Relaxed structures from a DFT study of a vacancy of W next to a vacancy of W in WS2 (P63/mmc); 2H polytype, at the measured lattice

They can include metastable forms, forms that only their symmetry keeps from distorting, and reference structures, such as a clean host or a free molecule. Many lattices were held, and may come from another functional. Learned potentials proposed many of the starting structures, and made any amorphous part.

A supercell with the defect (80 S and 38 W atoms), relaxed in r2SCAN:
118
Lattice="6.306 -10.9223 0 3.153 0 12.323 -11.0355 -8.1917 0" pbc="T T T"
S -3.152 -18.211 1.505
S -4.732 -15.471 1.514
S -1.579 -15.473 1.511
S -6.307 -12.744 1.52
S -3.161 -12.739 1.519
S -0.006 -12.741 1.514
S 3.152 -12.745 1.506
S -7.886 -10.018 1.513
S -4.731 -10.015 1.518
S -1.583 -10.012 1.52
S 1.572 -10.012 1.514
S 4.729 -10.016 1.507
S -6.306 -7.284 1.512
S -3.155 -7.285 1.519
S -0.002 -7.283 1.521
S 3.153 -7.281 1.518
S -4.729 -4.552 1.512
S -1.576 -4.555 1.514
S 1.578 -4.556 1.517
S 0.006 -1.825 1.508
W -4.729 -17.296 3.073
W -1.577 -17.295 3.075
W -6.306 -14.562 3.086
W -3.155 -14.563 3.081
W -0.002 -14.563 3.078
W -7.883 -11.837 3.086
W -4.734 -11.833 3.091
W -1.582 -11.832 3.085
W 1.575 -11.834 3.077
W 4.731 -11.836 3.072
W -9.458 -9.105 3.081
W -6.308 -9.105 3.079
W -3.158 -9.104 3.089
W -0.004 -9.104 3.085
W 3.153 -9.105 3.078
W -4.731 -6.374 3.081
W -1.579 -6.373 3.085
W 1.576 -6.373 3.086
W -3.152 -3.642 3.078
W 0.002 -3.645 3.079
S -3.153 -18.203 4.64
S -4.727 -15.478 4.646
S -1.577 -15.475 4.643
S -0.003 -12.743 4.646
S 3.153 -12.743 4.641
S 1.577 -10.016 4.646
S 4.732 -10.017 4.64
S -6.309 -7.286 4.646
S 3.153 -7.287 4.649
S -4.731 -4.551 4.644
S -1.576 -4.55 4.647
S -0.002 -1.823 4.643
S -6.308 -12.744 4.66
S -3.157 -12.745 4.655
S -7.88 -10.013 4.651
S -4.738 -10.011 4.657
S -1.581 -10.013 4.655
S -3.156 -7.283 4.654
S -0.002 -7.284 4.651
S 1.577 -4.553 4.654
S -1.582 -17.267 7.609
S 4.682 -11.827 7.64
S 1.474 -0.874 7.553
S -3.168 -14.556 7.691
S 3.168 -14.551 7.652
S -0.011 -14.524 7.659
S -1.686 -11.781 7.734
S 1.528 -11.829 7.663
S -0.016 -9.099 7.681
S 3.146 -9.12 7.659
S 6.303 -9.112 7.653
S -3.208 -9.035 7.741
S -4.737 -6.379 7.655
S 1.596 -6.412 7.681
S 4.74 -6.409 7.7
S -1.532 -6.329 7.669
S 0.071 -3.635 7.681
S -4.803 -11.774 7.837
S 3.191 -3.694 7.767
S -7.363 -9.202 8.874
W -1.562 -15.469 9.221
W 1.584 -15.44 9.219
W -0.049 -12.718 9.241
W 3.125 -12.738 9.22
W 1.572 -10.024 9.234
W 4.723 -10.032 9.221
W 7.907 -10.031 9.175
W -3.1 -7.254 9.206
W 0.01 -7.282 9.246
W -6.316 -7.177 9.244
W 1.649 -4.6 9.238
W -1.546 -4.517 9.23
W 0 -1.763 9.197
W -3.242 -12.768 9.291
W -1.603 -9.937 9.285
W 3.162 -7.333 9.251
W 6.319 -7.335 9.25
W 4.73 -4.649 9.35
S -5.887 -9.17 10.365
S 1.607 -1.01 10.685
S -1.575 -17.306 10.804
S -3.138 -14.618 10.816
S 0.002 -14.547 10.794
S 3.163 -14.544 10.792
S -1.637 -11.804 10.814
S 1.55 -11.836 10.799
S 4.71 -11.839 10.781
S 6.341 -9.178 10.785
S -3.111 -9.063 10.832
S 0.028 -9.092 10.816
S 3.156 -9.146 10.811
S 4.744 -6.506 10.848
S 1.594 -6.404 10.819
S -4.691 -6.336 10.786
S -1.551 -6.337 10.804
S 0.066 -3.613 10.76
S -4.762 -11.986 10.928
S 3.218 -3.758 10.871
